Relaxed structures: P-6m2 MoP(10-10) on Cm B4C(010)

8 cells of MoP(10-10) on 2 of B4C(010), with [1-21-3] along [100]; the film is strained by −1.0% and −5.0% in the plane and +2.6% along its normal. The learned potential PET-MAD placed the film on the substrate, for up to three pairs of terminations. DFT then relaxed up to 6 Å on each side of the interface, with the rest of the substrate held and the rest of the film rigid, and the same atoms of each slab alone.

The interface (144 B, 36 C, 40 Mo and 40 P atoms), relaxed in r2SCAN+rVV10:
260
Lattice="-4.2107 7.6664 0 -5.8719 -7.6664 0 0 0 44.8" pbc="T T F"
B -7.909 -2.794 7.183
B -2.868 -2.794 7.183
B -6.504 -1.964 7.176
B -5.673 5.702 7.176
B -6.505 -3.498 7.71
B -7.902 -1.258 7.72
B -2.861 -1.258 7.72
B -5.674 4.168 7.71
B -6.783 1.477 8.238
B -1.742 1.477 8.238
B -5.41 -2.394 8.496
C -3.813 -2.364 8.516
B -6.355 -0.844 8.472
B -1.313 -0.844 8.472
B -7.187 3.764 8.486
B -2.145 3.764 8.486
B -4.579 5.272 8.496
C -2.983 5.303 8.516
C -5.774 0.559 8.598
C -0.733 0.559 8.598
C -7.809 2.388 8.59
C -2.768 2.388 8.59
B -6.448 -3.657 9.432
B -7.942 -1.081 9.429
B -2.9 -1.081 9.429
B -5.618 4.009 9.432
B -5.831 -6.647 9.846
B -5 1.019 9.846
B -7.953 -2.82 9.935
B -2.912 -2.82 9.935
B -6.437 -1.906 9.919
B -8.55 1.908 9.854
B -3.508 1.908 9.854
B -5.606 5.761 9.919
B -5.835 -4.943 10.404
B -8.56 0.198 10.397
B -3.519 0.198 10.397
B -5.004 2.723 10.404
B -4.301 -4.74 11.289
C -3.617 -3.285 11.296
B -4.697 -2.349 11.34
C -5.771 -1.406 11.289
B -5.045 0.007 11.293
B -0.004 0.007 11.293
B -7.541 1.414 11.296
B -2.5 1.414 11.296
C -5.901 1.499 11.301
C -0.86 1.499 11.301
B -3.47 2.926 11.289
C -2.786 4.381 11.296
B -3.866 5.317 11.34
C -4.94 6.261 11.289
B -5.842 -4.933 12.193
B -8.553 0.189 12.202
B -3.511 0.189 12.202
B -5.011 2.734 12.193
B -5.833 -6.65 12.729
B -7.939 -2.817 12.652
B -2.897 -2.817 12.652
B -6.441 -1.911 12.666
B -5.003 1.016 12.729
B -8.547 1.923 12.716
B -3.506 1.923 12.716
B -5.611 5.756 12.666
B -6.447 -3.645 13.18
B -7.947 -1.1 13.188
B -2.906 -1.1 13.188
B -5.617 4.022 13.18
B -2.936 -3.835 14.089
B -5.445 -2.415 14.089
C -3.792 -2.328 14.089
B -6.409 -0.895 14.089
B -1.368 -0.895 14.089
C -5.735 0.557 14.089
C -0.693 0.557 14.089
B -6.824 1.486 14.089
B -1.782 1.486 14.089
C -7.887 2.435 14.089
C -2.846 2.435 14.089
B -2.106 3.832 14.089
B -4.614 5.252 14.089
C -2.962 5.339 14.089
B -6.447 -3.645 14.997
B -7.947 -1.1 14.989
B -2.906 -1.1 14.989
B -5.617 4.022 14.997
B -5.833 -6.65 15.448
B -5.003 1.016 15.448
B -7.939 -2.817 15.525
B -2.897 -2.817 15.525
B -6.441 -1.911 15.511
B -8.547 1.923 15.462
B -3.506 1.923 15.462
B -5.611 5.756 15.511
B -5.842 -4.933 15.984
B -8.553 0.189 15.976
B -3.511 0.189 15.976
B -5.011 2.734 15.984
B -4.304 -4.728 16.884
C -3.629 -3.277 16.884
B -4.718 -2.347 16.884
C -5.782 -1.398 16.884
B -5.042 -0.002 16.884
B 0 -0.002 16.884
B -7.55 1.418 16.884
B -2.509 1.418 16.884
C -5.897 1.506 16.884
C -0.856 1.506 16.884
B -3.473 2.938 16.884
C -2.799 4.39 16.884
B -3.888 5.319 16.884
C -4.951 6.268 16.884
B -5.842 -4.933 17.785
B -8.553 0.189 17.793
B -3.511 0.189 17.793
B -5.011 2.734 17.785
B -7.939 -2.817 18.244
B -2.897 -2.817 18.244
B -5.833 -6.65 18.321
B -6.441 -1.911 18.258
B -5.003 1.016 18.321
B -8.547 1.923 18.307
B -3.506 1.923 18.307
B -5.611 5.756 18.258
B -6.447 -3.645 18.772
B -7.947 -1.1 18.78
B -2.906 -1.1 18.78
B -5.617 4.022 18.772
B -1.788 1.485 19.649
B -7.978 -3.82 19.68
B -2.938 -3.832 19.692
B -5.441 -2.41 19.7
C -3.796 -2.329 19.689
B -6.411 -0.895 19.698
B -1.374 -0.907 19.681
C -0.705 0.548 19.659
C -5.731 0.562 19.683
B -6.823 1.488 19.669
C -7.892 2.431 19.684
C -2.841 2.445 19.662
B -4.611 5.249 19.685
C -2.963 5.346 19.675
B -6.456 -3.63 20.58
B -7.948 -1.107 20.574
B -2.899 -1.122 20.574
B -5.619 4.023 20.578
B -5.849 -6.653 21.003
B -5.005 1.007 21.043
B -3.502 1.925 21.017
B -7.933 -2.806 21.142
B -8.554 1.921 21.052
B -5.618 5.733 21.131
B -2.89 -2.834 21.166
B -6.448 -1.908 21.162
B -5.873 -4.919 21.544
B -8.574 0.152 21.547
B -3.481 0.172 21.536
B -5.002 2.768 21.567
B -0.063 -0.048 22.413
B -2.484 1.448 22.381
C -0.887 1.47 22.378
B -3.408 2.979 22.414
C -2.85 4.407 22.386
C -4.881 6.219 22.404
B -4.339 -4.698 22.485
C -3.66 -3.299 22.47
C -5.741 -1.425 22.52
B -4.989 -0.075 22.479
B -7.555 1.391 22.468
C -5.891 1.507 22.452
B -4.689 -2.362 22.762
B -3.852 5.321 22.852
B -5.971 -5.042 23.31
B -8.67 0.181 23.321
B -3.388 0.288 23.315
B -4.874 2.755 23.329
B -4.947 1.078 23.743
B -5.919 -6.679 23.843
B -8.619 1.851 23.767
B -3.426 1.931 23.838
P -7.005 -4.646 25.007
P -9.079 -0.85 25.046
P -2.412 -0.123 25.025
P -6.241 -1.799 25.137
P -4.542 3.758 25.053
P -3.18 -2.936 25.167
P -5.343 0.962 25.532
P -8.302 1.964 25.564
Mo -6.228 -6.723 26.195
Mo -8.189 -2.827 26.177
Mo -3.196 1.967 26.204
Mo -5.422 5.738 26.175
Mo -5.184 -3.739 26.389
Mo -4.252 -1.004 26.389
Mo -7.277 -0.025 26.479
Mo -6.348 2.941 26.477
P -0.743 -0.495 28.119
P -2.806 3.408 28.12
P -5.672 -5.28 28.171
P -7.765 -1.489 28.217
P -3.754 0.53 28.173
P -5.865 4.407 28.219
P -4.711 -2.372 28.259
P -6.816 1.46 28.319
Mo -3.669 -4.282 29.208
Mo -6.696 -3.357 29.201
Mo -2.726 -1.392 29.202
Mo -5.754 -0.465 29.209
Mo -8.828 0.484 29.183
Mo -1.775 1.458 29.155
Mo -4.804 2.433 29.185
Mo -3.878 5.291 29.188
P -7.176 -4.77 31.086
P -3.187 -2.854 31.086
P -6.234 -1.895 31.086
P -9.281 -0.937 31.086
P -2.246 0.021 31.086
P -5.293 0.979 31.086
P -8.34 1.938 31.086
P -4.351 3.854 31.086
Mo -6.123 -6.685 32.06
Mo -5.182 -3.81 32.06
Mo -8.229 -2.852 32.06
Mo -4.24 -0.936 32.06
Mo -7.287 0.023 32.06
Mo -3.298 1.939 32.06
Mo -6.345 2.898 32.06
Mo -5.404 5.773 32.06
P -5.651 -5.248 33.946
P -4.709 -2.373 33.946
P -7.756 -1.415 33.946
P -0.72 -0.457 33.946
P -3.767 0.502 33.946
P -6.814 1.46 33.946
P -2.826 3.377 33.946
P -5.873 4.335 33.946
Mo -3.655 -4.288 34.922
Mo -6.702 -3.33 34.922
Mo -2.713 -1.413 34.922
Mo -5.76 -0.455 34.922
Mo -8.807 0.503 34.922
Mo -1.772 1.462 34.922
Mo -4.818 2.42 34.922
Mo -3.877 5.295 34.922
P -7.172 -4.768 36.838
P -3.184 -2.852 36.838
P -6.231 -1.893 36.838
P -9.277 -0.935 36.838
P -2.242 0.023 36.838
P -5.289 0.981 36.838
P -8.336 1.94 36.838
P -4.347 3.856 36.838
Mo -6.119 -6.684 37.626
Mo -5.177 -3.81 37.626
Mo -8.224 -2.851 37.626
Mo -4.236 -0.935 37.626
Mo -7.283 0.024 37.626
Mo -3.294 1.94 37.626
Mo -6.341 2.899 37.626
Mo -5.399 5.774 37.626

The strained slab of P-6m2 MoP(10-10) alone (40 Mo and 40 P atoms), relaxed in r2SCAN+rVV10:
80
Lattice="-4.2107 7.6664 0 -5.8719 -7.6664 0 0 0 25.6" pbc="T T F"
P -7.17 -4.774 6.566
P -3.182 -2.857 6.566
P -6.229 -1.899 6.566
P -9.276 -0.941 6.566
P -2.24 0.017 6.566
P -5.287 0.976 6.566
P -8.334 1.934 6.566
P -4.346 3.851 6.565
Mo -6.118 -6.691 7.677
Mo -5.176 -3.816 7.677
Mo -8.223 -2.857 7.677
Mo -4.235 -0.941 7.677
Mo -7.282 0.017 7.677
Mo -3.293 1.934 7.677
Mo -6.34 2.892 7.677
Mo -5.398 5.767 7.677
P -5.647 -5.253 9.537
P -4.705 -2.378 9.537
P -7.752 -1.42 9.537
P -0.717 -0.462 9.537
P -3.764 0.497 9.537
P -6.811 1.455 9.536
P -2.822 3.372 9.537
P -5.869 4.33 9.537
Mo -3.653 -4.295 10.517
Mo -6.7 -3.337 10.517
Mo -2.711 -1.42 10.517
Mo -5.758 -0.462 10.517
Mo -8.805 0.497 10.517
Mo -1.769 1.455 10.517
Mo -4.816 2.413 10.517
Mo -3.875 5.288 10.517
P -7.17 -4.774 12.409
P -3.182 -2.858 12.409
P -6.229 -1.899 12.409
P -9.276 -0.941 12.409
P -2.24 0.017 12.409
P -5.287 0.975 12.409
P -8.334 1.934 12.409
P -4.346 3.85 12.409
Mo -6.118 -6.689 13.383
Mo -5.176 -3.815 13.383
Mo -8.223 -2.856 13.383
Mo -4.234 -0.94 13.383
Mo -7.282 0.019 13.383
Mo -3.293 1.935 13.383
Mo -6.34 2.894 13.383
Mo -5.398 5.769 13.383
P -5.645 -5.252 15.269
P -4.704 -2.377 15.269
P -7.75 -1.419 15.269
P -0.715 -0.461 15.269
P -3.762 0.498 15.269
P -6.809 1.456 15.269
P -2.82 3.372 15.269
P -5.867 4.331 15.269
Mo -3.649 -4.292 16.246
Mo -6.696 -3.334 16.246
Mo -2.708 -1.417 16.246
Mo -5.755 -0.459 16.246
Mo -8.802 0.499 16.246
Mo -1.766 1.458 16.246
Mo -4.813 2.416 16.246
Mo -3.871 5.291 16.246
P -7.167 -4.773 18.161
P -3.178 -2.856 18.161
P -6.225 -1.898 18.161
P -9.272 -0.939 18.161
P -2.237 0.019 18.161
P -5.283 0.977 18.161
P -8.331 1.936 18.161
P -4.342 3.852 18.161
Mo -6.114 -6.689 18.95
Mo -5.172 -3.814 18.95
Mo -8.219 -2.855 18.95
Mo -4.23 -0.939 18.95
Mo -7.277 0.02 18.95
Mo -3.289 1.936 18.95
Mo -6.336 2.894 18.95
Mo -5.394 5.769 18.95

The interface (144 B, 36 C, 40 Mo and 40 P atoms), relaxed in r2SCAN+rVV10:
260
Lattice="-4.2107 7.6664 0 -5.8719 -7.6664 0 0 0 44.8" pbc="T T F"
B -8.148 0.156 7.208
B -3.107 0.155 7.208
B -8.437 1.666 7.457
B -3.396 1.666 7.457
B -9.61 0.518 7.837
B -4.569 0.518 7.837
B -7.966 -1.323 7.95
B -2.925 -1.323 7.95
B -7.037 1.213 8.302
B -1.996 1.214 8.302
C -7.85 2.494 8.602
C -2.809 2.494 8.602
B -6.437 -1.01 8.747
B -1.396 -1.01 8.747
C -5.767 0.466 8.694
C -0.726 0.466 8.694
B -2.971 -3.769 8.758
C -3.822 -2.376 8.754
B -2.14 3.897 8.758
C -2.992 5.29 8.754
B -5.477 -2.452 8.867
B -4.647 5.214 8.867
B -6.482 -3.641 9.631
B -5.651 4.025 9.631
B -7.948 -1.131 9.703
B -2.907 -1.131 9.703
B -8.519 1.953 10.041
B -3.478 1.953 10.041
B -5.859 -6.654 10.051
B -5.028 1.012 10.051
B -7.951 -2.816 10.21
B -2.909 -2.816 10.21
B -6.482 -1.926 10.218
B -5.651 5.741 10.218
B -5.857 -4.936 10.573
B -8.549 0.205 10.589
B -3.508 0.205 10.589
B -5.026 2.73 10.573
B -5.878 -7.653 11.498
B -4.303 -4.74 11.494
C -3.639 -3.299 11.536
B -4.714 -2.356 11.538
C -5.764 -1.384 11.527
B -5.047 0.014 11.498
B -7.539 1.423 11.478
B -2.498 1.423 11.478
C -5.902 1.493 11.478
C -0.86 1.493 11.478
B -3.472 2.927 11.494
C -2.809 4.367 11.536
B -3.884 5.31 11.538
C -4.933 6.282 11.527
B -5.842 -4.933 12.396
B -8.553 0.189 12.405
B -3.511 0.189 12.405
B -5.011 2.734 12.396
B -5.833 -6.65 12.933
B -7.939 -2.817 12.856
B -2.897 -2.817 12.856
B -6.441 -1.911 12.87
B -5.003 1.016 12.933
B -8.547 1.923 12.919
B -3.506 1.923 12.919
B -5.611 5.756 12.87
B -6.447 -3.645 13.383
B -7.947 -1.1 13.392
B -2.906 -1.1 13.392
B -5.617 4.022 13.383
B -2.936 -3.835 14.292
B -5.445 -2.415 14.292
C -3.792 -2.328 14.292
B -6.409 -0.895 14.292
B -1.368 -0.895 14.292
C -5.735 0.557 14.292
C -0.693 0.557 14.292
B -6.824 1.486 14.292
B -1.782 1.486 14.292
C -7.887 2.435 14.292
C -2.846 2.435 14.292
B -2.106 3.832 14.292
B -4.614 5.252 14.292
C -2.962 5.339 14.292
B -6.447 -3.645 15.201
B -7.947 -1.1 15.192
B -2.906 -1.1 15.192
B -5.617 4.022 15.201
B -5.833 -6.65 15.651
B -7.939 -2.817 15.728
B -2.897 -2.817 15.728
B -6.441 -1.911 15.715
B -5.003 1.016 15.651
B -8.547 1.923 15.665
B -3.506 1.923 15.665
B -5.611 5.756 15.715
B -5.842 -4.933 16.188
B -8.553 0.189 16.179
B -3.511 0.189 16.179
B -5.011 2.734 16.188
B -4.304 -4.728 17.088
C -3.629 -3.277 17.088
B -4.718 -2.347 17.088
C -5.782 -1.398 17.088
B -5.042 -0.002 17.088
B 0 -0.002 17.088
B -7.55 1.418 17.088
B -2.509 1.418 17.088
C -5.897 1.506 17.088
C -0.856 1.506 17.088
B -3.473 2.938 17.088
C -2.799 4.39 17.088
B -3.888 5.319 17.088
C -4.951 6.268 17.088
B -5.842 -4.933 17.988
B -8.553 0.189 17.997
B -3.511 0.189 17.997
B -5.011 2.734 17.988
B -7.939 -2.817 18.447
B -2.897 -2.817 18.447
B -5.833 -6.65 18.524
B -6.441 -1.911 18.461
B -5.003 1.016 18.524
B -8.547 1.923 18.51
B -3.506 1.923 18.51
B -5.611 5.756 18.461
B -6.447 -3.645 18.975
B -7.947 -1.1 18.983
B -2.906 -1.1 18.983
B -5.617 4.022 18.975
C -0.709 0.543 19.831
B -2.934 -3.829 19.885
B -5.446 -2.408 19.896
C -3.793 -2.329 19.883
B -6.413 -0.897 19.892
B -1.376 -0.901 19.877
C -5.738 0.545 19.882
B -6.832 1.472 19.909
B -1.796 1.476 19.874
C -7.873 2.446 19.887
C -2.843 2.448 19.883
B -2.11 3.842 19.877
B -4.614 5.256 19.88
C -2.962 5.346 19.875
B -6.458 -3.628 20.794
B -7.958 -1.084 20.794
B -2.929 -1.105 20.796
B -5.616 4.028 20.792
B -5.801 -6.645 21.123
B -8.554 1.932 21.247
B -3.562 1.887 21.204
B -7.966 -2.814 21.305
B -2.924 -2.823 21.325
B -6.445 -1.889 21.338
B -5.019 0.968 21.263
B -5.605 5.764 21.304
B -5.876 -4.956 21.706
B -5.021 2.695 21.71
B -8.587 0.213 21.75
B -3.53 0.182 21.785
B -2.476 1.346 22.45
C -0.902 1.462 22.491
B -5.908 -7.56 22.568
C -5.926 1.502 22.649
C -2.905 4.348 22.601
B -4.382 -4.798 22.72
C -3.732 -3.29 22.665
B -4.776 -2.295 22.738
B -7.575 1.4 22.712
B -3.485 2.876 22.654
B -3.979 5.305 22.726
C -4.931 6.379 22.679
C -5.83 -1.311 22.779
B -5.021 0.103 22.893
B -5.975 -5.097 23.448
B -5.133 2.702 23.421
B -8.026 -2.862 23.913
B -1.477 -1.862 23.907
B -2.927 -2.845 23.95
B -6.566 -1.866 24.043
B -6.662 -3.751 24.209
B -5.574 4.086 24.217
P -4.621 0.025 25.091
P -7.711 1.011 25.114
P -3.803 2.7 25.079
P -6.484 -5.746 25.331
P -8.636 -1.786 25.328
P -5.6 -2.906 25.548
P -1.593 -0.887 25.479
P -6.872 3.821 25.604
Mo -7.709 -3.826 26.303
Mo -3.652 -1.879 26.435
Mo -6.635 -0.946 26.353
Mo -2.689 0.989 26.358
Mo -5.693 1.866 26.391
Mo -4.769 4.756 26.385
Mo -9.612 0.028 26.451
Mo -4.537 -4.86 26.556
P -7.155 -2.396 28.234
P -4.105 -3.335 28.35
P -3.16 -0.435 28.298
P -6.193 0.508 28.281
P -2.225 2.379 28.267
P -5.244 3.35 28.269
P -4.303 6.242 28.299
P -5.03 -6.234 28.382
Mo -6.109 -4.296 29.288
Mo -2.093 -2.385 29.268
Mo -5.162 -1.415 29.268
Mo -8.173 -0.483 29.277
Mo -1.158 0.484 29.293
Mo -4.215 1.454 29.29
Mo -7.244 2.407 29.301
Mo -3.256 4.315 29.26
P -6.56 -5.741 31.174
P -5.618 -2.866 31.174
P -8.665 -1.908 31.174
P -1.63 -0.95 31.174
P -4.676 0.009 31.174
P -7.723 0.967 31.174
P -3.735 2.884 31.174
P -6.782 3.842 31.174
Mo -4.566 -4.781 32.148
Mo -7.612 -3.823 32.148
Mo -3.624 -1.906 32.148
Mo -6.671 -0.948 32.148
Mo -9.718 0.01 32.148
Mo -2.682 0.969 32.148
Mo -5.729 1.927 32.148
Mo -4.788 4.802 32.148
P -5.035 -6.219 34.034
P -4.093 -3.344 34.034
P -7.14 -2.386 34.034
P -3.151 -0.469 34.034
P -6.198 0.489 34.034
P -2.21 2.406 34.034
P -5.257 3.364 34.034
P -4.315 6.239 34.034
Mo -6.086 -4.301 35.01
Mo -2.097 -2.384 35.01
Mo -5.144 -1.426 35.01
Mo -8.191 -0.467 35.01
Mo -1.155 0.491 35.01
Mo -4.202 1.449 35.01
Mo -7.249 2.408 35.01
Mo -3.261 4.324 35.01
P -6.556 -5.739 36.926
P -5.614 -2.864 36.926
P -8.662 -1.906 36.926
P -1.626 -0.948 36.926
P -4.673 0.011 36.926
P -7.72 0.969 36.926
P -3.731 2.886 36.926
P -6.778 3.844 36.926
Mo -4.561 -4.78 37.714
Mo -7.608 -3.822 37.714
Mo -3.62 -1.905 37.714
Mo -6.667 -0.947 37.714
Mo -9.714 0.011 37.714
Mo -2.678 0.97 37.714
Mo -5.725 1.928 37.714
Mo -4.783 4.803 37.714
